Relaxed structures: Imm2 Cu2GeTe3(010) on Fm-3m MgSe(100)

6 cells of Cu2GeTe3(010) on 10 of MgSe(100), with [100] along [01-3]; the film is strained by +0.7% and −2.4% in the plane and +1.0% along its normal. The learned potential PET-MAD placed the film on the substrate, for up to three pairs of terminations. DFT then relaxed up to 6 Å on each side of the interface, with the rest of the substrate held and the rest of the film rigid, and the same atoms of each slab alone.

The interface (24 Cu, 12 Ge, 70 Mg, 70 Se and 36 Te atoms), relaxed in r2SCAN+rVV10:
212
Lattice="3.8544 7.7089 0 -15.4178 7.7089 0 0 0 44.8" pbc="T T F"
Se -1.921 1.92 7.164
Se -9.63 5.774 7.164
Se -5.775 5.774 7.164
Se -1.921 5.774 7.164
Se 1.933 5.774 7.164
Se -13.484 9.629 7.164
Se -9.63 9.629 7.164
Se -5.775 9.629 7.164
Se -1.921 9.629 7.164
Se -9.63 13.483 7.164
Mg -3.849 3.851 7.377
Mg 0.005 3.851 7.377
Mg -11.558 7.705 7.377
Mg -7.704 7.705 7.377
Mg -3.849 7.705 7.377
Mg 0.005 7.705 7.377
Mg -11.558 11.559 7.377
Mg -7.704 11.559 7.377
Mg -3.849 11.56 7.377
Mg -11.558 15.414 7.377
Mg -1.926 1.928 9.9
Mg -9.635 5.783 9.9
Mg -5.781 5.783 9.9
Mg -1.926 5.783 9.9
Mg 1.928 5.783 9.9
Mg -13.49 9.637 9.9
Mg -9.635 9.637 9.9
Mg -5.781 9.637 9.9
Mg -1.926 9.637 9.9
Mg -9.635 13.492 9.9
Se -3.856 3.852 10.007
Se -0.002 3.852 10.007
Se -11.565 7.706 10.007
Se -7.71 7.706 10.007
Se -3.856 7.706 10.007
Se -0.002 7.706 10.007
Se 3.853 7.706 10.007
Se -11.565 11.561 10.007
Se -7.71 11.561 10.007
Se -3.856 11.561 10.007
Mg 0 0 12.695
Se -1.927 1.927 12.695
Mg -7.709 3.854 12.695
Mg -3.854 3.854 12.695
Mg 0 3.854 12.695
Se -9.636 5.782 12.695
Se -5.782 5.782 12.695
Se -1.927 5.782 12.695
Se 1.927 5.782 12.695
Mg -11.563 7.709 12.695
Mg -7.709 7.709 12.695
Mg -3.854 7.709 12.695
Mg 0 7.709 12.695
Se -13.491 9.636 12.695
Se -9.636 9.636 12.695
Se -5.782 9.636 12.695
Se -1.927 9.636 12.695
Mg -11.563 11.563 12.695
Mg -7.709 11.563 12.695
Se -9.636 13.491 12.695
Se 0 0 15.42
Mg -1.927 1.927 15.42
Se -7.709 3.854 15.42
Se -3.854 3.854 15.42
Se 0 3.854 15.42
Mg -9.636 5.782 15.42
Mg -5.782 5.782 15.42
Mg -1.927 5.782 15.42
Mg 1.927 5.782 15.42
Se -11.563 7.709 15.42
Se -7.709 7.709 15.42
Se -3.854 7.709 15.42
Se 0 7.709 15.42
Mg -13.491 9.636 15.42
Mg -9.636 9.636 15.42
Mg -5.782 9.636 15.42
Mg -1.927 9.636 15.42
Se -11.563 11.563 15.42
Se -7.709 11.563 15.42
Mg -9.636 13.491 15.42
Mg 0 0 18.146
Se -1.927 1.927 18.146
Mg -7.709 3.854 18.146
Mg -3.854 3.854 18.146
Mg 0 3.854 18.146
Se -9.636 5.782 18.146
Se -5.782 5.782 18.146
Se -1.927 5.782 18.146
Se 1.927 5.782 18.146
Mg -11.563 7.709 18.146
Mg -7.709 7.709 18.146
Mg -3.854 7.709 18.146
Mg 0 7.709 18.146
Se -13.491 9.636 18.146
Se -9.636 9.636 18.146
Se -5.782 9.636 18.146
Se -1.927 9.636 18.146
Mg -11.563 11.563 18.146
Mg -7.709 11.563 18.146
Se -9.636 13.491 18.146
Se 0.005 3.857 20.811
Mg -5.776 5.788 20.798
Se -11.559 7.715 20.816
Se -0.001 7.726 20.834
Se -7.713 11.546 20.829
Mg -1.924 1.933 20.935
Se -7.668 3.879 20.866
Se -3.899 3.872 20.936
Mg -9.637 5.786 20.883
Mg -1.928 5.764 20.869
Se -7.676 7.693 20.89
Se -3.881 7.682 20.868
Se 3.853 7.703 20.869
Mg -13.488 9.641 20.899
Mg -5.775 9.637 20.894
Se -11.558 11.582 20.877
Mg -9.64 13.491 20.924
Mg 1.935 5.799 20.954
Mg -9.648 9.646 20.958
Mg -1.928 9.629 20.951
Mg 0.031 3.85 23.428
Mg -11.554 7.731 23.433
Mg -7.692 3.867 23.503
Se -1.919 5.733 23.521
Se -9.644 5.787 23.531
Mg -3.837 7.675 23.526
Mg -0.003 7.716 23.465
Mg -7.699 11.55 23.461
Mg -15.392 7.709 23.562
Mg -7.731 7.728 23.559
Se -13.487 9.646 23.573
Se -5.74 9.655 23.582
Mg -11.613 11.598 23.573
Se -1.889 1.918 23.661
Mg -3.874 3.813 23.679
Se 1.887 5.822 23.705
Se -9.645 9.639 23.704
Se -1.967 9.6 23.667
Se -9.586 13.476 23.665
Se -5.784 5.825 24.152
Cu -6.433 6.445 26.524
Te -3.483 2.671 26.669
Te -1.726 6.558 26.715
Te -13.916 7.603 26.693
Te -6.797 8.997 26.688
Te -11.71 11.368 26.724
Te -8.664 5.189 26.802
Cu 0.319 7.923 27.187
Cu -4.826 10.44 27.217
Cu -1.56 4.134 27.299
Cu -11.887 8.942 27.289
Cu -9.837 12.906 27.301
Te -5.223 5.891 28.791
Ge -4.677 3.241 28.917
Ge -12.977 12.125 28.887
Te 0.004 3.242 28.994
Ge -2.751 7.038 29.032
Te 1.875 7.094 28.958
Ge -14.959 8.27 28.967
Ge -7.855 9.434 28.997
Te -3.235 9.689 28.983
Ge -9.721 5.611 29.091
Te -10.298 8.248 29.07
Te -8.292 12.124 29.062
Cu -6.341 6.392 31.032
Te -3.436 2.542 31.128
Cu -1.272 3.85 31.114
Cu 0.655 7.723 31.108
Cu -11.58 8.985 31.141
Cu -4.476 10.256 31.119
Te -11.786 11.504 31.14
Cu -9.626 12.814 31.118
Te -1.485 6.369 31.202
Te -13.717 7.627 31.167
Te -6.608 8.904 31.209
Te -8.481 5.058 31.273
Te 0.112 3.149 33.146
Te -5.027 5.718 33.146
Te 2.04 7.003 33.146
Te -10.166 8.288 33.146
Te -3.1 9.573 33.146
Te -8.239 12.143 33.146
Cu -4.801 3.196 33.199
Cu -9.941 5.766 33.199
Cu -2.874 7.051 33.199
Cu -15.08 8.336 33.199
Cu -8.013 9.621 33.199
Cu -13.153 12.19 33.199
Te -3.52 2.56 35.302
Te -8.659 5.13 35.302
Te -1.593 6.415 35.302
Te -13.799 7.7 35.302
Te -6.732 8.985 35.302
Te -11.871 11.554 35.302
Ge -1.114 3.767 35.367
Ge -6.253 6.336 35.367
Ge 0.814 7.621 35.367
Ge -11.392 8.906 35.367
Ge -4.326 10.191 35.367
Ge -9.465 12.76 35.367
Cu -0.04 0.823 36.968
Cu -5.18 3.392 36.968
Cu 1.887 4.677 36.968
Cu -10.319 5.962 36.968
Cu -3.253 7.247 36.968
Cu -8.392 9.816 36.968
Te -0.056 3.24 37.649
Te -5.196 5.809 37.649
Te 1.871 7.094 37.649
Te -10.335 8.379 37.649
Te -3.269 9.664 37.649
Te -8.408 12.233 37.649

The strained slab of Imm2 Cu2GeTe3(010) alone (24 Cu, 12 Ge and 36 Te atoms), relaxed in r2SCAN+rVV10:
72
Lattice="3.8544 7.7089 0 -15.4178 7.7089 0 0 0 24" pbc="T T F"
Te -3.578 2.592 6.512
Te -8.718 5.162 6.512
Te -1.651 6.446 6.512
Te -13.856 7.731 6.511
Te -6.791 9.017 6.512
Te -11.929 11.586 6.511
Cu -1.633 4.028 7.167
Cu -6.773 6.599 7.167
Cu 0.294 7.883 7.168
Cu -11.911 9.168 7.166
Cu -4.845 10.453 7.167
Cu -9.984 13.022 7.166
Ge -4.65 3.126 8.789
Ge -9.789 5.695 8.788
Ge -2.723 6.98 8.789
Ge -14.928 8.264 8.788
Ge -7.862 9.55 8.788
Ge -13.001 12.119 8.788
Te -0.019 3.219 8.87
Te -5.16 5.789 8.87
Te 1.908 7.074 8.87
Te -10.298 8.359 8.869
Te -3.232 9.644 8.87
Te -8.371 12.213 8.87
Te -3.421 2.508 11.015
Cu -1.279 3.846 10.983
Te -8.561 5.078 11.015
Cu -6.418 6.416 10.984
Te -1.494 6.363 11.015
Te -13.7 7.648 11.015
Cu 0.649 7.701 10.983
Te -6.633 8.933 11.015
Cu -11.557 8.985 10.983
Cu -4.491 10.27 10.983
Te -11.773 11.502 11.015
Cu -9.63 12.84 10.983
Te 0.114 3.147 12.997
Cu -4.8 3.195 13.05
Te -5.026 5.717 12.997
Cu -9.94 5.764 13.05
Cu -2.873 7.049 13.05
Te 2.041 7.001 12.997
Cu -15.079 8.334 13.05
Te -10.165 8.286 12.997
Cu -8.012 9.619 13.05
Te -3.099 9.571 12.997
Te -8.238 12.141 12.997
Cu -13.152 12.188 13.05
Te -3.519 2.558 15.153
Ge -1.113 3.765 15.219
Te -8.658 5.128 15.153
Ge -6.252 6.334 15.219
Te -1.592 6.413 15.153
Ge 0.815 7.619 15.219
Te -13.798 7.698 15.153
Ge -11.391 8.904 15.219
Te -6.731 8.983 15.153
Ge -4.324 10.189 15.219
Te -11.87 11.552 15.153
Ge -9.464 12.758 15.219
Cu -0.039 0.821 16.82
Cu -5.179 3.39 16.82
Cu 1.888 4.675 16.82
Cu -10.318 5.96 16.82
Cu -3.251 7.245 16.82
Cu -8.391 9.815 16.82
Te -0.055 3.238 17.5
Te -5.195 5.807 17.5
Te 1.872 7.092 17.5
Te -10.334 8.377 17.5
Te -3.268 9.662 17.5
Te -8.407 12.232 17.5
